Relaxed structures from a DFT study of CH3C(CH)NCHCHNC(CH3)CH3 adsorbed on Al/Ni-terminated NiAl(110)

They can include metastable forms and reference structures, such as a clean host or a free molecule. Learned potentials proposed many of the starting structures, and made any amorphous part.

A slab (Al56C8H12N2Ni56), relaxed in rev-vdW-DF2 with the first 56 atoms held:
134
Lattice="14.112 0 0 -4.704 11.6418 0 0 0 25" pbc="T T F"
Ni 0 0 6
Ni 7.056 0 6
Al 4.704 0.832 6
Al 11.76 0.832 6
Ni 2.352 1.663 6
Ni 9.408 1.663 6
Al 0 2.495 6
Al 7.056 2.495 6
Ni 4.704 3.326 6
Ni 11.76 3.326 6
Al 2.352 4.158 6
Al 9.408 4.158 6
Ni 0 4.989 6
Ni 7.056 4.989 6
Al -2.352 5.821 6
Al 4.704 5.821 6
Ni 2.352 6.652 6
Ni 9.408 6.652 6
Al 0 7.484 6
Al 7.056 7.484 6
Ni -2.352 8.316 6
Ni 4.704 8.316 6
Al 2.352 9.147 6
Al 9.408 9.147 6
Ni 0 9.979 6
Ni 7.056 9.979 6
Al -2.352 10.81 6
Al 4.704 10.81 6
Ni 3.528 0 8.037
Ni 10.584 0 8.037
Al 1.176 0.832 8.037
Al 8.232 0.832 8.037
Ni 5.88 1.663 8.037
Ni 12.936 1.663 8.037
Al 3.528 2.495 8.037
Al 10.584 2.495 8.037
Ni 1.176 3.326 8.037
Ni 8.232 3.326 8.037
Al -1.176 4.158 8.037
Al 5.88 4.158 8.037
Ni 3.528 4.989 8.037
Ni 10.584 4.989 8.037
Al 1.176 5.821 8.037
Al 8.232 5.821 8.037
Ni -1.176 6.652 8.037
Ni 5.88 6.652 8.037
Al 3.528 7.484 8.037
Al 10.584 7.484 8.037
Ni 1.176 8.316 8.037
Ni 8.232 8.316 8.037
Al -1.176 9.147 8.037
Al 5.88 9.147 8.037
Ni -3.528 9.979 8.037
Ni 3.528 9.979 8.037
Al 1.176 10.81 8.037
Al 8.232 10.81 8.037
Ni 2.369 1.683 10.015
Al 7.036 2.483 10.046
Ni 4.695 3.315 10.046
Al 2.369 4.173 10.04
Ni 0.026 5.009 10.014
Ni 7.038 4.969 10.029
Al -2.333 5.833 10.047
Al 4.691 5.812 10.048
Ni 9.422 6.644 10.02
Ni 2.35 6.654 10.033
Al 7.053 7.454 10.048
Ni -2.328 8.332 10.044
Al 9.432 9.139 10.047
Ni 0.002 9.985 10.044
Al -2.348 10.829 10.043
Al 4.698 10.788 10.048
Ni 2.342 11.633 10.031
Ni 14.054 0.017 10.14
Al 4.7 0.827 10.055
Ni 9.416 1.633 10.104
Al 0.012 2.506 10.072
Ni 11.765 3.293 10.139
Al 9.411 4.147 10.062
Al 0.011 7.493 10.069
Ni 4.718 8.325 10.089
Al 2.341 9.137 10.053
Ni 7.059 9.971 10.12
Al 11.745 0.82 10.218
Ni 10.605 5.024 11.945
Ni 8.277 8.221 11.927
Ni 3.546 0.002 11.989
Ni 5.812 1.673 11.991
Ni 8.174 3.338 11.958
Ni 1.264 3.4 11.966
Ni 3.523 4.983 11.993
Ni 5.853 6.572 11.975
Ni -1.16 6.696 11.999
Ni 1.183 8.321 12.006
Ni -3.456 9.978 11.963
Ni 3.431 9.962 11.966
Al 1.255 0.843 12.105
Al -1.129 4.275 12.097
Ni 5.541 11.632 12.106
Al 8.074 0.884 12.158
Ni 13.093 1.855 12.171
Al 3.517 2.498 12.222
Al 5.857 4.139 12.198
Al 1.187 5.849 12.212
Al 8.238 5.793 12.158
Al 3.516 7.455 12.17
Al 10.605 7.487 12.188
Al 5.951 8.989 12.211
Al -1.151 9.159 12.21
Al 8.322 10.635 12.188
Al 1.149 10.812 12.21
Al 10.492 2.526 12.278
C 5.473 10.277 13.659
N 7.599 11.403 13.804
C 13.027 0.946 14.038
C 12.513 2.274 14.126
N 11.113 2.579 14.208
H 4.581 10.059 14.263
C 6.349 11.165 14.31
H -0.073 0.799 14.433
H 8.619 3.157 14.483
H -0.925 2.984 14.617
C 10.643 3.228 15.239
C 9.201 3.575 15.316
H 9.075 4.673 15.302
C 10.711 0.027 15.691
H 9.75 0.561 15.699
H 12.131 4.547 16.024
H 11.492 0.672 16.11
H 8.789 3.22 16.276
H 5.901 10.79 16.348
C 11.524 3.686 16.36
H 12.226 2.904 16.686
H 10.924 4.013 17.217

A slab (Al56C8H12N2Ni56), relaxed in rev-vdW-DF2 with the first 56 atoms held:
134
Lattice="14.112 0 0 -4.704 11.6418 0 0 0 25" pbc="T T F"
Ni 0 0 6
Ni 7.056 0 6
Al 4.704 0.832 6
Al 11.76 0.832 6
Ni 2.352 1.663 6
Ni 9.408 1.663 6
Al 0 2.495 6
Al 7.056 2.495 6
Ni 4.704 3.326 6
Ni 11.76 3.326 6
Al 2.352 4.158 6
Al 9.408 4.158 6
Ni 0 4.989 6
Ni 7.056 4.989 6
Al -2.352 5.821 6
Al 4.704 5.821 6
Ni 2.352 6.652 6
Ni 9.408 6.652 6
Al 0 7.484 6
Al 7.056 7.484 6
Ni -2.352 8.316 6
Ni 4.704 8.316 6
Al 2.352 9.147 6
Al 9.408 9.147 6
Ni 0 9.979 6
Ni 7.056 9.979 6
Al -2.352 10.81 6
Al 4.704 10.81 6
Ni 3.528 0 8.037
Ni 10.584 0 8.037
Al 1.176 0.832 8.037
Al 8.232 0.832 8.037
Ni 5.88 1.663 8.037
Ni 12.936 1.663 8.037
Al 3.528 2.495 8.037
Al 10.584 2.495 8.037
Ni 1.176 3.326 8.037
Ni 8.232 3.326 8.037
Al -1.176 4.158 8.037
Al 5.88 4.158 8.037
Ni 3.528 4.989 8.037
Ni 10.584 4.989 8.037
Al 1.176 5.821 8.037
Al 8.232 5.821 8.037
Ni -1.176 6.652 8.037
Ni 5.88 6.652 8.037
Al 3.528 7.484 8.037
Al 10.584 7.484 8.037
Ni 1.176 8.316 8.037
Ni 8.232 8.316 8.037
Al -1.176 9.147 8.037
Al 5.88 9.147 8.037
Ni -3.528 9.979 8.037
Ni 3.528 9.979 8.037
Al 1.176 10.81 8.037
Al 8.232 10.81 8.037
Ni 7.062 0.014 10.034
Ni 9.43 1.671 10.032
Al 7.094 2.508 10.028
Ni 11.759 3.318 10.045
Ni 0.003 4.971 10.043
Ni 9.401 6.644 10.042
Al 7.058 7.494 10.047
Ni -2.371 8.296 10.037
Ni 4.711 8.34 10.022
Al 9.382 9.126 10.04
Ni 7.05 9.984 10.046
Ni 9.403 11.619 10.047
Al 4.698 0.798 10.07
Al 11.761 0.826 10.06
Ni 2.334 1.666 10.078
Al -0.013 2.486 10.069
Ni 4.744 3.357 10.122
Al 2.386 4.172 10.102
Al 9.415 4.168 10.051
Ni 7.04 4.996 10.071
Al 4.693 5.831 10.108
Al 11.757 5.807 10.063
Ni 2.366 6.657 10.08
Al -0.013 7.491 10.062
Al 2.339 9.172 10.064
Ni -0.037 9.998 10.101
Al -2.363 10.805 10.087
Al 4.707 10.823 10.064
Ni 5.997 1.676 11.914
Ni 10.589 0.013 11.995
Ni 12.902 1.638 11.997
Al 3.674 2.359 12.022
Ni 1.135 3.31 11.972
Ni 8.271 3.34 11.97
Ni 10.575 4.968 11.996
Ni -1.226 6.625 11.993
Ni 5.915 6.721 11.969
Ni 8.213 8.309 11.999
Ni 1.161 8.362 11.994
Ni -3.608 9.871 11.952
Ni 3.53 10.053 11.994
Al 1.085 5.895 12.106
Al 3.531 7.648 12.149
Ni -1.257 11.579 12.146
Al 1.083 0.768 12.177
Al 8.27 0.858 12.198
Al 10.592 2.494 12.209
Al -1.185 4.138 12.204
Ni 3.458 5.269 12.205
Al 8.241 5.83 12.188
Al 10.559 7.444 12.21
Al -1.204 9.088 12.174
Al 5.874 9.18 12.206
Al 1.164 10.845 12.194
Al 8.203 10.793 12.21
Al 5.943 4.15 12.288
N 2.727 2.91 13.56
C 2.466 0.562 13.787
C 2.78 4.271 13.955
C 4.014 4.977 14.106
N 5.295 4.306 14.181
C 2.339 1.835 14.348
H 7.599 3.205 14.469
H 1.91 4.67 14.49
H -2.505 11.395 14.476
H 3.954 5.901 14.688
C 5.878 4.177 15.338
C 7.243 3.593 15.434
H 0.803 2.665 15.595
C 1.752 2.109 15.697
H 7.954 4.363 15.782
H 1.547 1.173 16.229
H 7.253 2.785 16.184
H 2.43 2.728 16.309
H 4.156 4.457 16.619
C 5.237 4.654 16.605
H 5.368 5.747 16.7
H 5.708 4.187 17.478

A slab (Al56C8H12N2Ni56), relaxed in rev-vdW-DF2 with the first 56 atoms held:
134
Lattice="14.112 0 0 -4.704 11.6418 0 0 0 25" pbc="T T F"
Ni 0 0 6
Ni 7.056 0 6
Al 4.704 0.832 6
Al 11.76 0.832 6
Ni 2.352 1.663 6
Ni 9.408 1.663 6
Al 0 2.495 6
Al 7.056 2.495 6
Ni 4.704 3.326 6
Ni 11.76 3.326 6
Al 2.352 4.158 6
Al 9.408 4.158 6
Ni 0 4.989 6
Ni 7.056 4.989 6
Al -2.352 5.821 6
Al 4.704 5.821 6
Ni 2.352 6.652 6
Ni 9.408 6.652 6
Al 0 7.484 6
Al 7.056 7.484 6
Ni -2.352 8.316 6
Ni 4.704 8.316 6
Al 2.352 9.147 6
Al 9.408 9.147 6
Ni 0 9.979 6
Ni 7.056 9.979 6
Al -2.352 10.81 6
Al 4.704 10.81 6
Ni 3.528 0 8.037
Ni 10.584 0 8.037
Al 1.176 0.832 8.037
Al 8.232 0.832 8.037
Ni 5.88 1.663 8.037
Ni 12.936 1.663 8.037
Al 3.528 2.495 8.037
Al 10.584 2.495 8.037
Ni 1.176 3.326 8.037
Ni 8.232 3.326 8.037
Al -1.176 4.158 8.037
Al 5.88 4.158 8.037
Ni 3.528 4.989 8.037
Ni 10.584 4.989 8.037
Al 1.176 5.821 8.037
Al 8.232 5.821 8.037
Ni -1.176 6.652 8.037
Ni 5.88 6.652 8.037
Al 3.528 7.484 8.037
Al 10.584 7.484 8.037
Ni 1.176 8.316 8.037
Ni 8.232 8.316 8.037
Al -1.176 9.147 8.037
Al 5.88 9.147 8.037
Ni -3.528 9.979 8.037
Ni 3.528 9.979 8.037
Al 1.176 10.81 8.037
Al 8.232 10.81 8.037
Ni 7.062 0.014 10.034
Ni 9.43 1.671 10.032
Al 7.094 2.508 10.028
Ni 11.759 3.318 10.045
Ni 0.002 4.971 10.043
Ni 9.401 6.645 10.042
Al 7.058 7.494 10.047
Ni -2.371 8.297 10.037
Ni 4.711 8.34 10.022
Al 9.382 9.126 10.04
Ni 7.05 9.984 10.046
Ni 9.403 11.619 10.048
Al 4.698 0.798 10.07
Al 11.761 0.826 10.06
Ni 2.334 1.666 10.078
Al -0.013 2.486 10.069
Ni 4.744 3.357 10.122
Al 2.386 4.172 10.102
Al 9.415 4.168 10.051
Ni 7.04 4.996 10.071
Al 4.693 5.831 10.108
Al 11.757 5.807 10.063
Ni 2.366 6.657 10.08
Al -0.013 7.491 10.062
Al 2.339 9.172 10.064
Ni -0.037 9.998 10.101
Al -2.363 10.805 10.087
Al 4.707 10.823 10.064
Ni 5.997 1.676 11.914
Ni 10.589 0.013 11.995
Ni 12.902 1.638 11.997
Al 3.673 2.36 12.022
Ni 1.134 3.31 11.971
Ni 8.272 3.34 11.97
Ni 10.575 4.968 11.996
Ni -1.226 6.626 11.993
Ni 5.915 6.721 11.968
Ni 8.213 8.309 11.999
Ni 1.161 8.362 11.994
Ni -3.608 9.871 11.952
Ni 3.53 10.053 11.994
Al 1.085 5.895 12.106
Al 3.531 7.648 12.149
Ni -1.256 11.579 12.146
Al 1.084 0.768 12.178
Al 8.27 0.858 12.199
Al 10.592 2.494 12.209
Al -1.185 4.138 12.205
Ni 3.459 5.269 12.204
Al 8.241 5.83 12.187
Al 10.559 7.444 12.21
Al -1.204 9.088 12.174
Al 5.874 9.18 12.206
Al 1.164 10.845 12.194
Al 8.203 10.793 12.21
Al 5.943 4.15 12.288
N 2.73 2.91 13.562
C 2.467 0.563 13.787
C 2.783 4.271 13.956
C 4.015 4.979 14.106
N 5.297 4.311 14.181
C 2.344 1.835 14.35
H 7.602 3.211 14.469
H 1.912 4.67 14.492
H -2.501 11.395 14.476
H 3.954 5.904 14.687
C 5.884 4.188 15.337
C 7.249 3.607 15.432
H 0.813 2.664 15.604
C 1.762 2.108 15.701
H 7.961 4.38 15.771
H 1.559 1.172 16.233
H 7.263 2.805 16.189
H 2.442 2.727 16.311
H 4.166 4.463 16.625
C 5.245 4.672 16.603
H 5.364 5.768 16.685
H 5.726 4.219 17.478

A slab (Al56C8H12N2Ni56), relaxed in rev-vdW-DF2 with the first 56 atoms held:
134
Lattice="14.112 0 0 -4.704 11.6418 0 0 0 25" pbc="T T F"
Ni 0 0 6
Ni 7.056 0 6
Al 4.704 0.832 6
Al 11.76 0.832 6
Ni 2.352 1.663 6
Ni 9.408 1.663 6
Al 0 2.495 6
Al 7.056 2.495 6
Ni 4.704 3.326 6
Ni 11.76 3.326 6
Al 2.352 4.158 6
Al 9.408 4.158 6
Ni 0 4.989 6
Ni 7.056 4.989 6
Al -2.352 5.821 6
Al 4.704 5.821 6
Ni 2.352 6.652 6
Ni 9.408 6.652 6
Al 0 7.484 6
Al 7.056 7.484 6
Ni -2.352 8.316 6
Ni 4.704 8.316 6
Al 2.352 9.147 6
Al 9.408 9.147 6
Ni 0 9.979 6
Ni 7.056 9.979 6
Al -2.352 10.81 6
Al 4.704 10.81 6
Ni 3.528 0 8.037
Ni 10.584 0 8.037
Al 1.176 0.832 8.037
Al 8.232 0.832 8.037
Ni 5.88 1.663 8.037
Ni 12.936 1.663 8.037
Al 3.528 2.495 8.037
Al 10.584 2.495 8.037
Ni 1.176 3.326 8.037
Ni 8.232 3.326 8.037
Al -1.176 4.158 8.037
Al 5.88 4.158 8.037
Ni 3.528 4.989 8.037
Ni 10.584 4.989 8.037
Al 1.176 5.821 8.037
Al 8.232 5.821 8.037
Ni -1.176 6.652 8.037
Ni 5.88 6.652 8.037
Al 3.528 7.484 8.037
Al 10.584 7.484 8.037
Ni 1.176 8.316 8.037
Ni 8.232 8.316 8.037
Al -1.176 9.147 8.037
Al 5.88 9.147 8.037
Ni -3.528 9.979 8.037
Ni 3.528 9.979 8.037
Al 1.176 10.81 8.037
Al 8.232 10.81 8.037
Ni 0.003 0.018 10.014
Ni 9.4 1.632 10.033
Ni 2.352 1.679 10.038
Al 7.042 2.483 10.05
Ni 4.704 3.327 10.038
Ni 11.764 3.318 10.03
Al 9.391 4.115 10.026
Al 4.695 5.808 10.042
Ni 2.361 6.662 10.037
Ni 4.695 8.297 10.025
Al 2.368 9.158 10.036
Al -2.33 10.843 10.033
Ni 2.345 11.637 10.044
Al 4.706 0.837 10.065
Al 11.759 0.833 10.067
Al 0.004 2.516 10.066
Al 2.351 4.165 10.069
Ni -0.002 5.037 10.092
Ni 7.062 4.999 10.072
Al -2.322 5.815 10.081
Ni 9.375 6.616 10.138
Al -0.004 7.497 10.081
Al 7.069 7.492 10.121
Ni -2.358 8.344 10.104
Al 9.39 9.123 10.106
Ni 0.011 9.973 10.061
Ni 7.062 9.958 10.084
Al 4.7 10.799 10.063
Ni 10.532 4.86 11.914
Ni 1.273 8.349 11.944
Ni -3.48 10.095 11.896
Ni 3.534 0.032 11.996
Ni 5.883 1.66 11.997
Ni 12.948 1.707 11.99
Ni 1.178 3.339 12.002
Ni 8.218 3.265 11.965
Ni 3.551 4.984 11.995
Ni 5.818 6.612 11.958
Ni 3.493 9.977 11.996
Ni 5.866 11.628 11.993
Ni -1.058 6.677 12.133
Al 10.66 7.307 12.054
Al 5.785 9.158 12.146
Al 8.234 10.907 12.115
Al 8.227 0.807 12.196
Al 1.181 0.869 12.203
Al 10.582 2.448 12.189
Al 3.527 2.503 12.198
Al 5.868 4.128 12.171
Al -1.188 4.179 12.189
Al 1.244 5.81 12.179
Al 3.537 7.477 12.219
Ni 8.105 8.438 12.228
Al -1.14 9.21 12.218
Al 1.173 10.829 12.203
Al 8.219 5.722 12.287
C -1.258 7.783 13.789
N 10.491 7.973 13.807
C 8.066 7.779 14.145
C 9.253 8.557 14.107
N 8.155 6.332 14.192
H -0.374 7.824 14.434
C -2.439 8.189 14.442
H 8.355 3.781 14.461
H 9.239 9.539 14.593
H 7.219 8.209 14.686
C 7.986 5.723 15.329
C 8.015 4.238 15.401
H 7.002 3.855 15.621
H -2.656 9.979 15.607
C -2.437 8.907 15.76
H 8.666 3.916 16.229
H -1.455 8.832 16.242
H -3.207 8.504 16.437
C 7.71 6.479 16.594
H 6.668 6.845 16.592
H 8.36 7.36 16.69
H 7.836 5.831 17.469
